Relaxed structures from a DFT study of interstitial H in amorphous InGaZnO4 of low density (5.53 g/cm³)

They can include metastable forms and reference structures, such as a clean host or a free molecule. Learned potentials proposed many of the starting structures, and made any amorphous part.

A periodic cell (24 Ga, 1 H, 24 In, 96 O and 24 Zn atoms, charge -1), relaxed in HSE06:
169
Lattice="12.9385 0 0 0 12.9385 0 0 0 12.9385" pbc="T T T"
O 9.153 11.55 0.032
O 10.452 4.223 0.096
O 1.016 8.065 0.274
Ga 7.37 11.104 0.308
O 3.939 9.947 0.442
Ga 3.089 0.469 0.574
O 9.778 7.236 0.564
O 1.271 0.058 0.907
Ga 9.38 0.277 0.897
Zn 0.829 1.943 0.897
O 5.719 2.192 0.875
O 7.481 5.129 0.869
O 2.159 5.324 0.894
O 2.858 2.3 1.084
O 5.525 7.575 1.235
O 12.815 3.495 1.337
O 11.146 0.027 1.514
In 4.038 6.088 1.472
In 12.775 11.498 1.454
Zn 10.848 8.312 1.575
O 4.321 12.635 1.636
Zn 6.304 3.843 1.7
O 1.677 10.229 1.703
O 7.755 12.905 1.837
O 6.798 10.36 1.91
In 10.856 3.544 2.028
Ga 0.87 4.843 2.122
In 8.638 6.305 2.094
O 11.944 9.61 2.21
In 1.11 8.19 2.363
In 3.636 10.807 2.372
In 5.898 0.866 2.539
Ga 6.216 8.745 2.52
O 12.905 6.392 2.578
O 9.734 1.941 2.675
Ga 3.276 3.106 2.707
O 4.628 4.433 2.749
O 2.953 7.29 2.798
O 9.27 4.582 3.031
O 6.889 2.74 3.344
O 10.304 7.23 3.263
O 7.404 7.529 3.296
Zn 7.652 11.578 3.314
Zn 10.894 0.387 3.423
O 1.75 3.858 3.444
O 4.242 1.86 3.685
O 4.833 9.453 3.655
O 12.559 11.763 3.745
Ga 8.661 3.002 3.798
O 11.852 4.236 3.777
Ga 11.6 6.061 3.89
Ga 12.258 9.978 4.029
O 3.422 11.777 4.236
Zn 3.883 7.744 4.331
Zn 9.138 8.364 4.325
O 0.721 8.846 4.286
O 8.379 10.115 4.282
O 6.224 12.612 4.29
Ga 3.239 0.608 4.655
O 1.508 1.198 4.677
In 0.246 2.909 4.739
In 5.539 3.637 4.723
O 9.564 12.578 4.713
O 11.73 1.365 4.993
Zn 4.927 10.887 5.138
Zn 6.959 6.779 5.205
O 7.081 4.878 5.331
O 10.958 9.683 5.276
Ga 9.538 10.915 5.423
O 9.046 2.719 5.572
O 12.05 6.485 5.605
O 5.148 7.19 5.627
In 0.154 12.736 5.584
O 3.796 3.89 5.744
Zn 0.671 7.667 5.804
O 8.581 7.488 5.932
O 2.521 7.024 6.125
In 6.21 0.409 6.256
In 9.983 0.978 6.304
O 3.951 0.881 6.375
Zn 2.597 5.163 6.371
O 6.164 2.521 6.56
O 12.859 3.869 6.567
O 1.589 11.582 6.604
In 8.024 3.925 6.905
O 5.592 11.419 6.86
O 11.439 11.979 6.875
Ga 11.743 5.32 6.984
Ga 4.111 7.541 7.081
O 8.095 0.331 7.17
O 3.981 9.361 7.211
O 9.126 10.293 7.171
O 0.28 8.848 7.268
Ga 8.787 8.4 7.44
In 11.465 9.926 7.44
O 0.588 0.966 7.495
In 4.215 2.88 7.515
In 2.528 0.131 7.749
O 10.13 4.767 7.651
In 2.003 9.968 7.763
Zn 12.482 2.569 7.939
O 2.509 4.286 8.091
O 10.824 1.496 8.187
O 10.488 8.19 8.183
Zn 8.156 11.641 8.188
H 7.699 1.56 8.329
O 12.771 5.984 8.38
Ga 4.957 10.487 8.461
O 7.456 7.974 8.591
O 7.735 4.957 8.726
O 4.465 6.785 8.723
In 12.219 12.747 8.762
O 7.917 2.347 8.896
O 3.304 11.425 8.891
O 3.34 1.605 8.994
O 5.224 4.089 8.981
Zn 0.307 7.738 8.998
Ga 1.074 4.864 9.095
Zn 6.392 6.393 9.14
O 2.05 8.504 9.19
O 12.456 10.705 9.215
O 6.699 10.791 9.23
Ga 9.513 4.984 9.4
O 0.243 3.315 9.673
Ga 6.663 3.424 9.896
Zn 3.629 4.683 9.884
In 9.591 1.423 9.987
Ga 3.549 7.909 9.989
Ga 10.462 8.142 10.043
O 8.455 12.563 9.986
O 0.983 0.057 10.115
O 4.854 9.252 10.06
Zn 4.717 0.886 10.221
O 2.093 5.941 10.209
In 7.347 9.058 10.321
Ga 6.578 12.379 10.319
O 10.125 3.467 10.415
O 11.016 0.005 10.547
O 9.927 6.42 10.479
O 9.419 9.578 10.474
In 1.8 1.949 10.569
O 12.214 8.36 10.603
Zn 2.547 11.825 10.689
Ga 12.837 10.08 10.942
O 5.786 2.297 11.104
O 6.374 7.042 11.128
O 2.946 3.473 11.241
O 7.522 4.368 11.244
Zn 9.802 11.412 11.164
O 1.69 10.277 11.387
In 11.979 3.611 11.551
Zn 12.588 0.024 11.743
O 3.252 0.46 11.667
O 12.542 5.552 11.808
O 3.325 7.707 11.845
O 0.094 1.905 12
In 1.492 6.341 12.139
O 6.992 9.577 12.239
O 6.492 12.341 12.188
Zn 8.859 3.505 12.3
Ga 6.573 5.612 12.257
Zn 10.759 6.137 12.303
O 12.193 11.137 12.321
In 5.184 8.628 12.352
Zn 6.836 1.289 12.493
O 8.844 1.554 12.472
Zn 4.38 3.112 12.475
O 4.934 4.997 12.829
Ga 2.264 9.398 12.875

A periodic cell (24 Ga, 24 In, 96 O and 24 Zn atoms), relaxed in r2SCAN:
168
Lattice="12.9385 0 0 0 12.9385 0 0 0 12.9385" pbc="T T T"
O 10.436 4.273 0.086
O 9.156 11.685 0.06
O 1.042 8.084 0.295
Ga 7.383 11.213 0.396
O 3.978 9.926 0.492
Ga 3.049 0.504 0.608
O 9.707 7.243 0.586
O 1.235 0.058 0.844
O 5.567 2.258 0.774
O 7.461 5.089 0.831
O 2.186 5.28 0.9
Ga 9.391 0.428 0.968
Zn 0.678 1.876 0.98
O 2.757 2.334 1.225
O 11.255 0.119 1.397
O 12.807 3.492 1.404
O 5.562 7.586 1.388
In 12.758 11.471 1.405
In 4.016 6.164 1.631
Zn 10.764 8.312 1.609
Zn 6.271 3.838 1.697
O 1.655 10.254 1.681
O 4.269 12.643 1.658
O 7.692 12.916 1.814
In 10.821 3.583 2.022
O 6.879 10.368 1.977
Ga 0.858 4.879 2.128
In 8.564 6.306 2.127
O 11.88 9.617 2.193
In 1.028 8.254 2.392
In 3.617 10.79 2.404
In 5.846 0.856 2.513
O 9.714 1.883 2.545
O 12.854 6.412 2.556
Ga 6.273 8.788 2.656
O 4.614 4.433 2.801
Ga 3.225 3.131 2.892
O 2.871 7.34 2.903
O 9.184 4.535 3.004
Zn 11.011 0.315 3.326
O 6.861 2.704 3.275
O 10.241 7.256 3.309
O 7.415 7.525 3.411
Zn 7.732 11.633 3.369
O 1.721 3.979 3.534
O 4.255 1.842 3.71
Ga 8.642 2.911 3.726
O 4.831 9.447 3.716
O 12.564 11.757 3.699
O 11.763 4.262 3.816
Ga 11.563 6.099 3.905
Ga 12.09 10.008 4.042
O 0.577 8.885 4.314
O 3.401 11.74 4.268
O 6.185 12.585 4.272
Zn 3.879 7.761 4.414
Zn 9.127 8.452 4.445
O 9.607 12.481 4.44
O 8.09 10.116 4.535
O 1.536 1.217 4.606
Ga 3.259 0.576 4.67
In 0.223 2.934 4.713
In 5.599 3.604 4.755
O 11.772 1.344 4.894
Zn 4.998 10.896 5.108
Zn 6.985 6.734 5.301
O 10.754 9.738 5.258
O 7.127 4.827 5.43
O 9.036 2.597 5.479
In 0.22 12.714 5.535
O 12.048 6.529 5.615
Ga 9.253 11.059 5.588
O 3.783 3.824 5.693
O 5.15 7.121 5.681
Zn 0.691 7.682 5.803
O 8.61 7.435 6.013
O 2.517 7.003 6.148
In 6.319 0.345 6.245
In 10.064 0.899 6.15
Zn 2.595 5.123 6.288
O 3.95 0.821 6.392
O 6.18 2.412 6.515
O 12.923 3.926 6.551
O 1.586 11.526 6.624
O 8.32 12.691 6.717
O 11.456 11.992 6.81
In 8.141 3.815 6.942
O 5.582 11.389 6.872
Ga 11.766 5.354 6.984
Ga 4.113 7.476 7.14
O 0.251 8.811 7.296
O 3.954 9.298 7.281
O 9.169 10.229 7.333
O 0.631 0.971 7.447
In 11.426 9.914 7.391
In 4.199 2.776 7.462
Ga 8.815 8.357 7.515
O 10.139 4.798 7.634
In 2.539 0.068 7.768
In 1.97 9.923 7.829
Zn 12.54 2.581 7.863
O 10.893 1.524 8.027
O 2.576 4.315 8.067
O 10.523 8.13 8.249
Zn 8.246 11.626 8.316
O 12.777 5.979 8.419
Ga 4.94 10.514 8.452
O 8.132 2.461 8.618
O 7.427 8.138 8.672
In 12.241 12.755 8.713
O 7.724 5.053 8.842
O 4.501 6.707 8.81
O 3.283 1.572 8.993
O 5.233 3.774 9.037
Zn 0.232 7.75 9.03
O 3.311 11.404 8.955
Ga 1.128 4.873 9.061
O 12.499 10.706 9.166
Zn 6.483 6.518 9.259
O 2.047 8.419 9.255
Ga 9.548 5.086 9.38
O 6.551 11.207 9.351
O 0.247 3.332 9.636
Ga 6.877 3.305 9.669
In 9.647 1.554 9.756
Zn 3.762 4.759 9.778
Ga 3.629 7.961 10.011
O 4.978 9.262 9.99
O 8.614 12.633 9.961
O 0.982 0.045 10.124
Ga 10.424 8.224 10.107
O 2.162 5.759 10.315
In 7.302 9.336 10.326
O 10.108 3.571 10.418
O 11.078 0.175 10.5
O 6.304 1.488 10.476
In 1.704 1.978 10.504
O 9.895 6.486 10.535
O 9.427 9.724 10.484
Ga 6.862 12.63 10.529
Zn 4.443 1.692 10.606
O 12.199 8.395 10.649
Zn 2.576 11.88 10.734
Ga 12.854 10.115 10.912
O 3.283 3.233 11.132
O 6.352 6.998 11.227
Zn 10.006 11.504 11.285
O 7.181 3.993 11.367
O 1.69 10.331 11.42
In 11.953 3.666 11.54
Zn 12.594 0.091 11.749
O 3.262 0.491 11.714
O 12.54 5.606 11.842
O 3.36 7.775 11.85
O 0.132 1.988 12.01
Ga 6.469 5.488 12.242
In 1.506 6.385 12.158
O 12.089 11.177 12.233
Zn 8.827 3.578 12.296
Zn 10.761 6.196 12.343
O 6.99 9.68 12.284
O 6.429 12.438 12.272
In 5.273 8.562 12.481
Zn 6.858 1.426 12.585
O 8.805 1.643 12.556
Zn 3.905 3.401 12.931
O 4.8 5.098 12.917
Ga 2.309 9.401 12.87
